Relaxed crystal structures

LaMo2SbO9 (C2/c), relaxed in HSE06:
{"group": "C2/c", "cell": {"a": 13.212, "b": 14.757, "c": 11.066, "beta": 123.11}, "sites": [["La", "4e", 0, 0.1226, 0.25], ["La", "4e", 0, 0.6765, 0.25], ["Mo", "8f", 0.1542, 0.1045, 0.0233], ["Mo", "8f", 0.2491, 0.1865, 0.695], ["Sb", "8f", 0.1342, 0.4909, 0.5414], ["O", "8f", 0.017, 0.4436, 0.5965], ["O", "8f", 0.0825, 0.0186, 0.899], ["O", "8f", 0.089, 0.2078, 0.9403], ["O", "8f", 0.1269, 0.2592, 0.2853], ["O", "8f", 0.1385, 0.0867, 0.1688], ["O", "8f", 0.149, 0.157, 0.5164], ["O", "8f", 0.1771, 0.2602, 0.747], ["O", "8f", 0.1914, 0.4057, 0.9268], ["O", "8f", 0.1985, 0.4156, 0.1947]]}
